Relaxed structures: Pm-3m TaIr3(100) on Fm-3m TaN(100)

5 cells of TaIr3(100) on 8 of TaN(100), with [02-1] along [001]; the film is strained by +1.0% and +1.0% in the plane and −0.5% along its normal. The learned potential PET-MAD placed the film on the substrate, for up to three pairs of terminations. DFT then relaxed up to 6 Å on each side of the interface, with the rest of the substrate held and the rest of the film rigid, and the same atoms of each slab alone.

The interface (45 Ir, 48 N and 63 Ta atoms), relaxed in r2SCAN+rVV10:
156
Lattice="6.2063 6.2063 0 -6.2063 6.2063 0 0 0 38.4" pbc="T T F"
N -0.277 3.003 7.461
N 2.826 3.003 7.461
N -3.381 6.106 7.461
N -0.277 6.106 7.461
N 2.826 6.106 7.461
N 5.929 6.106 7.461
N -0.277 9.209 7.461
N 2.826 9.209 7.461
Ta 1.272 1.448 7.822
Ta -1.831 4.551 7.822
Ta 1.272 4.551 7.822
Ta 4.376 4.551 7.822
Ta -1.831 7.654 7.822
Ta 1.272 7.654 7.822
Ta 4.376 7.654 7.822
Ta 1.272 10.757 7.822
Ta -0.238 3.025 9.747
Ta 2.865 3.025 9.747
Ta -3.341 6.128 9.747
Ta -0.238 6.128 9.747
Ta 2.865 6.128 9.747
Ta 5.969 6.128 9.747
Ta -0.238 9.231 9.747
Ta 2.865 9.231 9.747
N 1.314 1.476 9.998
N -1.789 4.58 9.998
N 1.314 4.58 9.998
N 4.418 4.579 9.998
N -1.789 7.683 9.998
N 1.314 7.683 9.998
N 4.418 7.683 9.998
N 1.314 10.786 9.998
N -0.301 3.011 12.002
N 2.802 3.011 12.002
N -3.404 6.114 12.002
N -0.301 6.114 12.002
N 2.802 6.114 12.002
N 5.905 6.114 12.002
N -0.301 9.217 12.002
N 2.802 9.217 12.002
Ta 1.259 1.462 12.213
Ta -1.844 4.565 12.213
Ta 1.259 4.565 12.213
Ta 4.362 4.565 12.213
Ta -1.844 7.668 12.213
Ta 1.259 7.668 12.213
Ta 4.362 7.668 12.213
Ta 1.259 10.771 12.213
Ta 2.811 3.233 14.223
Ta -0.503 6.125 14.218
Ta 5.898 6.333 14.247
Ta -0.275 2.817 14.298
N -1.836 4.34 14.292
N 1.032 4.592 14.316
N 1.273 7.436 14.274
N -4.712 7.666 14.278
N 4.128 7.703 14.28
N -1.857 7.907 14.298
Ta -0.08 9.215 14.284
Ta 2.61 9.246 14.267
N -1.605 10.772 14.286
N 1.236 11.017 14.29
Ta 2.822 5.95 14.385
Ta -3.22 6.122 14.39
Ta 1.223 1.447 16.398
Ta 1.359 4.6 16.42
Ta 4.266 4.629 16.405
Ta -1.912 4.667 16.408
Ta -1.895 7.581 16.408
Ta 4.358 7.602 16.405
Ta 1.268 7.707 16.396
Ta 1.336 10.759 16.403
N -0.316 3.028 16.492
N 2.813 3.001 16.509
N -0.284 6.116 16.505
N 5.929 6.1 16.535
N -0.308 9.243 16.486
N 2.837 9.203 16.557
N -3.447 6.153 16.696
N 2.771 6.164 16.67
N 1.284 1.552 18.503
N -1.901 4.529 18.51
N 4.299 4.51 18.509
N 1.167 4.62 18.511
N -1.791 7.636 18.51
N 4.429 7.633 18.511
N 1.278 7.76 18.506
N 1.18 10.822 18.502
Ta -0.316 3.017 18.954
Ta -0.309 9.224 18.956
Ta 2.778 3.048 19.084
Ta -0.311 6.137 19.082
Ta 5.895 6.1 19.089
Ta 2.808 9.238 19.078
Ta -3.409 6.147 19.218
Ta 2.787 6.146 19.253
Ir -4.024 4.334 21.294
Ir 2.232 4.285 21.298
Ir -1.599 5.578 21.302
Ir 4.649 5.628 21.308
Ir 0.887 6.708 21.294
Ir -5.272 6.759 21.294
Ir -2.845 8.005 21.304
Ir 3.311 8.049 21.302
Ir -0.335 3.071 21.354
Ir -0.332 9.281 21.354
Ta -0.974 1.192 23.145
Ta 0.311 4.944 23.146
Ta 1.542 8.633 23.146
Ta -2.211 9.916 23.145
Ir 1.547 2.43 23.192
Ir -2.217 3.703 23.191
Ta -3.438 6.168 23.215
Ir 2.766 6.169 23.229
Ir -0.967 7.393 23.19
Ir 0.307 11.158 23.193
Ir -0.334 3.068 25.136
Ir 0.906 6.795 25.15
Ir 3.393 8.034 25.15
Ir -0.334 9.274 25.136
Ir -4.061 4.31 25.152
Ir 2.145 4.309 25.152
Ir -1.578 5.546 25.151
Ir 4.633 5.548 25.151
Ir -5.295 6.796 25.153
Ir -2.812 8.028 25.151
Ta -0.956 1.206 27.016
Ta 0.286 4.93 27.016
Ta -3.438 6.171 27.016
Ta 1.527 8.654 27.016
Ta -2.197 9.895 27.016
Ir 1.53 2.448 27.066
Ir -2.194 3.689 27.066
Ir 2.771 6.171 27.066
Ir -0.953 7.413 27.066
Ir 0.288 11.136 27.066
Ir -0.332 3.063 29.02
Ir -4.056 4.305 29.02
Ir 2.149 4.307 29.021
Ir -1.574 5.549 29.021
Ir 4.633 5.546 29.02
Ir -5.298 6.79 29.021
Ir 0.909 6.787 29.02
Ir -2.815 8.028 29.02
Ir 3.391 8.031 29.021
Ir -0.333 9.273 29.021
Ta -0.954 1.206 30.865
Ir 1.533 2.439 30.886
Ir -2.19 3.681 30.886
Ta 0.287 4.93 30.865
Ta -3.437 6.171 30.865
Ir 2.775 6.163 30.886
Ir -0.949 7.405 30.886
Ta 1.528 8.654 30.865
Ta -2.196 9.895 30.865
Ir 0.292 11.128 30.886

The strained slab of Pm-3m TaIr3(100) alone (45 Ir and 15 Ta atoms), relaxed in r2SCAN+rVV10:
60
Lattice="6.2063 6.2063 0 -6.2063 6.2063 0 0 0 23.04" pbc="T T F"
Ir -0.271 3.052 6.777
Ir -3.995 4.294 6.777
Ir 2.211 4.294 6.777
Ir -1.512 5.535 6.777
Ir 4.694 5.535 6.777
Ir -5.236 6.777 6.777
Ir 0.97 6.776 6.777
Ir -2.754 8.018 6.777
Ir 3.452 8.018 6.777
Ir -0.271 9.259 6.777
Ta -0.892 1.191 8.494
Ta 0.349 4.915 8.494
Ta -3.375 6.156 8.494
Ta 1.59 8.638 8.494
Ta -2.134 9.88 8.494
Ir 1.59 2.432 8.601
Ir -2.134 3.674 8.601
Ir 2.832 6.156 8.601
Ir -0.892 7.397 8.601
Ir 0.349 11.121 8.601
Ir -0.271 3.052 10.536
Ir -3.995 4.294 10.536
Ir 2.211 4.294 10.536
Ir -1.513 5.535 10.536
Ir 4.694 5.535 10.536
Ir -5.236 6.777 10.536
Ir 0.97 6.776 10.536
Ir -2.754 8.017 10.536
Ir 3.452 8.018 10.536
Ir -0.272 9.259 10.536
Ta -0.893 1.191 12.405
Ta 0.348 4.915 12.405
Ta -3.376 6.156 12.405
Ta 1.589 8.639 12.405
Ta -2.135 9.88 12.405
Ir 1.592 2.432 12.455
Ir -2.132 3.674 12.455
Ir 2.833 6.156 12.455
Ir -0.891 7.397 12.455
Ir 0.351 11.121 12.455
Ir -0.27 3.048 14.409
Ir -3.994 4.29 14.409
Ir 2.212 4.292 14.41
Ir -1.512 5.534 14.41
Ir 4.695 5.531 14.409
Ir -5.236 6.775 14.41
Ir 0.971 6.772 14.409
Ir -2.753 8.013 14.409
Ir 3.453 8.016 14.41
Ir -0.271 9.257 14.41
Ta -0.892 1.191 16.254
Ir 1.596 2.424 16.275
Ir -2.128 3.666 16.275
Ta 0.349 4.915 16.254
Ir 2.837 6.148 16.275
Ta -3.375 6.156 16.254
Ir -0.887 7.389 16.275
Ta 1.59 8.639 16.254
Ta -2.133 9.88 16.254
Ir 0.354 11.113 16.275

The interface (45 Ir, 48 N and 63 Ta atoms), relaxed in r2SCAN+rVV10:
156
Lattice="6.2063 6.2063 0 -6.2063 6.2063 0 0 0 38.4" pbc="T T F"
N -0.277 3.003 7.442
N 2.826 3.003 7.442
N -3.381 6.106 7.442
N -0.277 6.106 7.442
N 2.826 6.106 7.442
N 5.929 6.106 7.442
N -0.277 9.209 7.442
N 2.826 9.209 7.442
Ta 1.272 1.448 7.803
Ta -1.831 4.551 7.803
Ta 1.272 4.551 7.803
Ta 4.376 4.551 7.803
Ta -1.831 7.654 7.803
Ta 1.272 7.654 7.803
Ta 4.376 7.654 7.803
Ta 1.272 10.757 7.803
Ta -0.238 3.025 9.728
Ta 2.865 3.025 9.728
Ta -3.341 6.128 9.728
Ta -0.238 6.128 9.728
Ta 2.865 6.128 9.728
Ta 5.969 6.128 9.728
Ta -0.238 9.231 9.728
Ta 2.865 9.231 9.728
N 1.314 1.476 9.979
N -1.789 4.58 9.979
N 1.314 4.58 9.979
N 4.418 4.579 9.979
N -1.789 7.683 9.979
N 1.314 7.683 9.979
N 4.418 7.683 9.979
N 1.314 10.786 9.979
N -0.301 3.011 11.983
N 2.802 3.011 11.983
N -3.404 6.114 11.983
N -0.301 6.114 11.983
N 2.802 6.114 11.983
N 5.905 6.114 11.983
N -0.301 9.217 11.983
N 2.802 9.217 11.983
Ta 1.259 1.462 12.194
Ta -1.844 4.565 12.194
Ta 1.259 4.565 12.194
Ta 4.362 4.565 12.194
Ta -1.844 7.668 12.194
Ta 1.259 7.668 12.194
Ta 4.362 7.668 12.194
Ta 1.259 10.771 12.194
Ta 2.811 5.926 14.234
Ta 6.128 6.145 14.245
Ta -0.287 9.026 14.24
N -1.597 10.797 14.243
N 1.283 1.708 14.259
Ta -0.483 3.019 14.265
Ta 2.835 3.217 14.251
N 1.04 4.554 14.282
N -1.818 4.813 14.32
Ta -3.579 6.117 14.27
Ta -0.264 6.32 14.271
N 4.354 7.447 14.264
N -2.061 7.659 14.269
N 1.508 7.698 14.26
Ta 3.018 9.247 14.291
N 1.251 10.554 14.27
Ta 4.288 4.534 16.328
Ta 1.234 1.4 16.362
Ta -1.87 4.501 16.422
Ta 1.356 4.602 16.382
Ta 1.191 7.65 16.365
Ta -1.739 7.723 16.372
Ta 4.393 7.771 16.369
Ta 1.309 10.875 16.374
N 2.785 2.972 16.513
N -0.25 3.067 16.519
N -0.315 6.082 16.53
N 5.875 6.101 16.501
N -3.338 6.17 16.534
N 2.851 6.172 16.496
N 2.772 9.205 16.534
N -0.236 9.282 16.509
N 4.366 4.566 18.393
N 1.251 1.462 18.478
N 1.253 4.545 18.467
N -1.808 7.68 18.457
N 1.256 7.659 18.48
N 4.366 7.695 18.456
N 1.275 10.805 18.463
N -1.847 4.559 18.815
Ta 2.922 2.968 18.961
Ta 2.771 6.001 18.954
Ta 5.815 6.163 18.959
Ta -0.233 9.326 18.958
Ta -0.157 3.009 19.067
Ta -3.534 6.134 19.05
Ta -0.29 6.262 19.063
Ta 2.81 9.077 19.057
Ta -1.841 4.561 21.282
Ir 4.372 4.558 21.255
Ir -0.584 2.081 21.361
Ir 0.644 5.812 21.356
Ir -3.085 7.039 21.352
Ir 1.89 9.511 21.357
Ta 1.854 3.346 21.458
Ta -5.522 5.774 21.452
Ta 3.157 7.077 21.454
Ta -0.62 8.249 21.455
Ir 1.269 1.456 23.26
Ir -2.452 2.723 23.256
Ir 0 3.943 23.258
Ir -3.671 5.175 23.256
Ir 2.54 5.192 23.259
Ir -1.219 6.396 23.257
Ir 5.005 6.39 23.259
Ir 1.268 7.662 23.264
Ir -2.467 8.933 23.259
Ir -0.004 10.133 23.259
Ir -0.593 2.076 25.202
Ta 1.89 3.319 25.242
Ta -1.835 4.56 25.247
Ir 4.372 4.56 25.219
Ta -5.56 5.799 25.243
Ir 0.649 5.802 25.203
Ir -3.077 7.043 25.202
Ta 3.131 7.04 25.242
Ta -0.595 8.284 25.242
Ir 1.887 9.524 25.203
Ir 1.268 1.456 27.122
Ir -2.456 2.697 27.122
Ir 0.027 3.939 27.123
Ir -3.697 5.181 27.123
Ir 2.509 5.179 27.122
Ir -1.215 6.421 27.122
Ir 4.992 6.422 27.123
Ir 1.268 7.663 27.123
Ir -2.456 8.905 27.123
Ir 0.027 10.145 27.122
Ir -0.593 2.077 29.084
Ta 1.891 3.319 29.134
Ta -1.833 4.56 29.134
Ir 4.372 4.559 29.084
Ta -5.557 5.801 29.134
Ir 0.648 5.801 29.084
Ir -3.076 7.042 29.084
Ta 3.132 7.043 29.134
Ta -0.592 8.284 29.134
Ir 1.889 9.524 29.084
Ir 1.271 1.458 30.894
Ir -2.452 2.699 30.894
Ir 0.03 3.936 30.894
Ir -3.693 5.177 30.894
Ir 2.513 5.181 30.894
Ir -1.211 6.423 30.894
Ir 4.995 6.419 30.894
Ir 1.272 7.66 30.894
Ir -2.452 8.901 30.894
Ir 0.03 10.146 30.894

The strained slab of Pm-3m TaIr3(100) alone (45 Ir and 15 Ta atoms), relaxed in r2SCAN+rVV10:
60
Lattice="6.2063 6.2063 0 -6.2063 6.2063 0 0 0 23.04" pbc="T T F"
Ir -0.585 2.087 6.78
Ta 1.896 3.334 6.806
Ta -1.828 4.574 6.805
Ir 4.381 4.569 6.78
Ta -5.551 5.815 6.806
Ir 0.657 5.81 6.78
Ir -3.067 7.052 6.78
Ta 3.137 7.057 6.806
Ta -0.587 8.299 6.806
Ir 1.898 9.535 6.78
Ir 1.276 1.468 8.639
Ir -2.447 2.71 8.639
Ir 0.035 3.951 8.638
Ir -3.689 5.192 8.638
Ir 2.518 5.192 8.639
Ir -1.206 6.433 8.639
Ir 5 6.433 8.638
Ir 1.276 7.674 8.638
Ir -2.448 8.916 8.638
Ir 0.035 10.157 8.639
Ir -0.586 2.089 10.59
Ta 1.897 3.331 10.631
Ta -1.827 4.572 10.631
Ir 4.379 4.572 10.59
Ta -5.551 5.814 10.631
Ir 0.656 5.813 10.59
Ir -3.068 7.054 10.59
Ta 3.138 7.055 10.631
Ta -0.586 8.296 10.631
Ir 1.897 9.537 10.59
Ir 1.276 1.468 12.505
Ir -2.448 2.71 12.505
Ir 0.035 3.952 12.505
Ir -3.689 5.193 12.505
Ir 2.517 5.192 12.505
Ir -1.207 6.433 12.505
Ir 5 6.435 12.505
Ir 1.276 7.676 12.505
Ir -2.448 8.917 12.505
Ir 0.034 10.157 12.505
Ir -0.585 2.089 14.467
Ta 1.898 3.331 14.517
Ta -1.825 4.573 14.517
Ir 4.38 4.572 14.467
Ta -5.549 5.814 14.517
Ir 0.656 5.813 14.467
Ir -3.068 7.054 14.467
Ta 3.14 7.055 14.517
Ta -0.584 8.296 14.517
Ir 1.897 9.537 14.467
Ir 1.279 1.47 16.277
Ir -2.445 2.712 16.277
Ir 0.038 3.949 16.276
Ir -3.685 5.19 16.276
Ir 2.521 5.194 16.277
Ir -1.203 6.435 16.277
Ir 5.003 6.431 16.276
Ir 1.28 7.673 16.276
Ir -2.444 8.914 16.276
Ir 0.038 10.159 16.277
